Relaxed structures: R-3m NaScO2(10-14) on Fm-3m Rb2O(110)

3 cells of NaScO2(10-14) on 2 of Rb2O(110), with [20-2-1] along [001]; the film is strained by +3.6% and +0.2% in the plane and −0.9% along its normal. The learned potential PET-MAD placed the film on the substrate, for up to three pairs of terminations. DFT then relaxed up to 6 Å on each side of the interface, with the rest of the substrate held and the rest of the film rigid, and the same atoms of each slab alone.

The interface (24 Na, 64 O, 32 Rb and 24 Sc atoms), relaxed in r2SCAN+rVV10:
144
Lattice="0 6.7058 0 -9.4834 0 0 0 0 50.4" pbc="T T F"
Rb -9.479 1.752 7.664
Rb -4.737 1.752 7.664
Rb -4.745 4.96 7.664
Rb -0.004 4.96 7.664
O -7.122 3.351 8.028
O -2.38 3.351 8.028
O -4.747 0 9.976
O -0.006 0 9.976
Rb -7.112 1.66 10.164
Rb -2.371 1.66 10.164
Rb -7.115 5.045 10.16
Rb -2.374 5.045 10.16
Rb -4.742 1.676 12.538
Rb 0 1.676 12.538
O -7.113 3.353 12.538
O -2.371 3.353 12.538
Rb -4.742 5.029 12.538
Rb 0 5.029 12.538
O -4.742 0 14.909
O 0 0 14.909
Rb -7.113 1.676 14.909
Rb -2.371 1.676 14.909
Rb -7.113 5.029 14.909
Rb -2.371 5.029 14.909
Rb -4.742 1.676 17.28
Rb 0 1.676 17.28
O -7.113 3.353 17.28
O -2.371 3.353 17.28
Rb -4.742 5.029 17.28
Rb 0 5.029 17.28
O -4.742 0 19.651
O 0 0 19.651
Rb -7.113 1.676 19.651
Rb -2.371 1.676 19.651
Rb -7.113 5.029 19.651
Rb -2.371 5.029 19.651
O -7.114 3.313 21.853
Rb -4.708 1.649 21.992
Rb -0.034 1.651 21.992
O -2.372 3.278 22.116
Rb -9.473 4.984 22.12
Rb -4.748 4.985 22.119
Rb -7.113 1.423 24.098
Rb -7.109 4.676 24.424
Rb -2.372 1.487 24.507
O -9.187 6.483 24.598
O -5.035 6.486 24.597
Rb -2.365 4.905 24.695
O -7.111 1.356 26.694
Sc -8.809 6.699 26.672
Sc -5.413 6.699 26.671
O -3.883 1.443 26.91
O -0.857 1.444 26.909
O -7.112 5.212 26.993
Na -8.737 3.249 27.078
Na -5.491 3.244 27.078
O -3.84 5.266 27.128
O -0.898 5.266 27.129
Sc -2.369 0.09 27.336
Na -2.372 3.287 27.272
Na -7.111 1.688 29.132
Sc -7.111 5.185 29.107
O -8.696 6.545 29.053
O -5.526 6.544 29.053
Na -4.041 1.749 29.297
Na -0.699 1.749 29.298
O -8.698 3.677 29.325
O -5.525 3.677 29.325
Sc -4.008 5.118 29.264
Sc -0.732 5.118 29.264
O -2.369 6.608 29.26
O -2.369 3.706 29.401
O -7.111 4.986 31.318
O -3.971 4.988 31.361
O -0.768 4.988 31.362
Na -8.671 0.181 31.459
Na -5.552 0.182 31.46
Na -2.369 0.193 31.511
Sc -2.37 3.544 31.47
Sc -8.671 3.554 31.461
Sc -5.552 3.555 31.46
O -7.111 2.107 31.573
O -3.95 2.107 31.573
O -0.789 2.107 31.573
O -8.692 3.414 33.589
O -5.531 3.414 33.589
O -2.37 3.414 33.589
Sc -7.111 1.965 33.7
Sc -3.95 1.965 33.7
Sc -0.789 1.965 33.7
Na -7.111 5.317 33.7
Na -3.95 5.317 33.7
Na -0.789 5.317 33.7
O -8.692 0.515 33.811
O -5.531 0.515 33.811
O -2.369 0.515 33.811
O -7.111 1.822 35.827
O -3.95 1.822 35.827
O -0.789 1.822 35.827
Sc -8.692 0.373 35.938
Sc -5.531 0.373 35.938
Sc -2.369 0.373 35.938
Na -8.692 3.725 35.938
Na -5.53 3.725 35.938
Na -2.369 3.725 35.938
O -7.111 5.629 36.049
O -3.95 5.629 36.049
O -0.789 5.629 36.049
O -8.692 0.231 38.065
O -5.531 0.231 38.065
O -2.37 0.231 38.065
Na -7.111 2.134 38.176
Na -3.95 2.134 38.176
Na -0.789 2.134 38.176
Sc -7.111 5.487 38.176
Sc -3.95 5.487 38.176
Sc -0.789 5.487 38.176
O -8.692 4.037 38.288
O -5.531 4.037 38.288
O -2.369 4.037 38.288
O -7.11 5.343 40.289
O -3.949 5.343 40.289
O -0.788 5.343 40.289
Na -8.693 0.52 40.385
Na -5.532 0.52 40.385
Na -2.371 0.52 40.385
Sc -8.692 3.93 40.425
Sc -5.531 3.93 40.425
Sc -2.37 3.93 40.425
O -7.112 2.454 40.494
O -3.95 2.454 40.494
O -0.789 2.454 40.494
Sc -7.112 2.229 42.511
Sc -3.95 2.229 42.511
Sc -0.789 2.229 42.511
O -8.691 3.718 42.502
O -5.529 3.718 42.502
O -2.368 3.718 42.502
O -8.693 0.918 42.687
O -5.532 0.918 42.687
O -2.371 0.918 42.687
Na -7.109 5.691 42.729
Na -3.948 5.691 42.729
Na -0.787 5.691 42.729

The strained slab of R-3m NaScO2(10-14) alone (24 Na, 48 O and 24 Sc atoms), relaxed in r2SCAN+rVV10:
96
Lattice="0 6.7058 0 -9.4834 0 0 0 0 30.24" pbc="T T F"
O -7.11 1.387 7.243
O -3.949 1.387 7.243
O -0.788 1.388 7.243
Na -8.693 3.326 7.209
Na -5.532 3.322 7.21
Na -2.369 3.323 7.21
Sc -8.691 0.072 7.427
Sc -5.53 0.072 7.426
Sc -2.369 0.072 7.426
O -7.111 5.292 7.428
O -3.949 5.292 7.428
O -0.788 5.292 7.429
O -8.691 6.561 9.442
O -5.53 6.561 9.441
O -2.369 6.561 9.441
Sc -7.11 5.082 9.51
Sc -3.949 5.082 9.51
Sc -0.788 5.082 9.51
Na -7.109 1.789 9.555
Na -3.948 1.79 9.554
Na -0.788 1.791 9.554
O -8.691 3.673 9.643
O -5.53 3.672 9.643
O -2.369 3.673 9.643
O -7.111 4.969 11.649
O -3.949 4.969 11.649
O -0.788 4.969 11.649
Na -8.691 0.176 11.764
Na -5.531 0.174 11.765
Na -2.37 0.175 11.765
Sc -8.692 3.541 11.771
Sc -5.53 3.54 11.771
Sc -2.369 3.541 11.771
O -7.111 2.095 11.874
O -3.95 2.095 11.874
O -0.788 2.095 11.874
O -8.691 3.402 13.889
O -5.53 3.402 13.889
O -2.369 3.402 13.889
Sc -7.111 1.953 14.001
Sc -3.95 1.953 14.001
Sc -0.788 1.953 14.001
Na -7.111 5.306 14.001
Na -3.949 5.306 14.001
Na -0.788 5.306 14.001
O -8.691 0.503 14.112
O -5.53 0.503 14.112
O -2.369 0.503 14.112
O -7.111 1.811 16.128
O -3.95 1.811 16.128
O -0.788 1.811 16.128
Sc -8.691 0.361 16.239
Sc -5.53 0.361 16.239
Sc -2.369 0.361 16.239
Na -8.691 3.714 16.239
Na -5.53 3.714 16.239
Na -2.369 3.714 16.239
O -7.111 5.617 16.35
O -3.95 5.617 16.35
O -0.788 5.617 16.35
O -8.691 0.219 18.366
O -5.53 0.219 18.366
O -2.369 0.219 18.366
Na -7.111 2.122 18.477
Na -3.949 2.122 18.477
Na -0.788 2.122 18.477
Sc -7.111 5.475 18.477
Sc -3.95 5.475 18.477
Sc -0.788 5.475 18.477
O -8.691 4.026 18.588
O -5.53 4.026 18.588
O -2.369 4.026 18.588
O -7.11 5.331 20.589
O -3.949 5.331 20.589
O -0.787 5.331 20.589
Na -8.693 0.508 20.686
Na -5.531 0.508 20.686
Na -2.37 0.508 20.686
Sc -8.692 3.918 20.726
Sc -5.531 3.918 20.726
Sc -2.37 3.918 20.726
O -7.111 2.443 20.794
O -3.95 2.443 20.794
O -0.789 2.443 20.794
Sc -7.111 2.217 22.811
Sc -3.95 2.217 22.811
Sc -0.789 2.217 22.811
O -8.69 3.707 22.803
O -5.529 3.707 22.803
O -2.368 3.707 22.803
O -8.693 0.906 22.988
O -5.532 0.906 22.988
O -2.37 0.906 22.988
Na -7.109 5.68 23.029
Na -3.948 5.68 23.029
Na -0.787 5.68 23.029
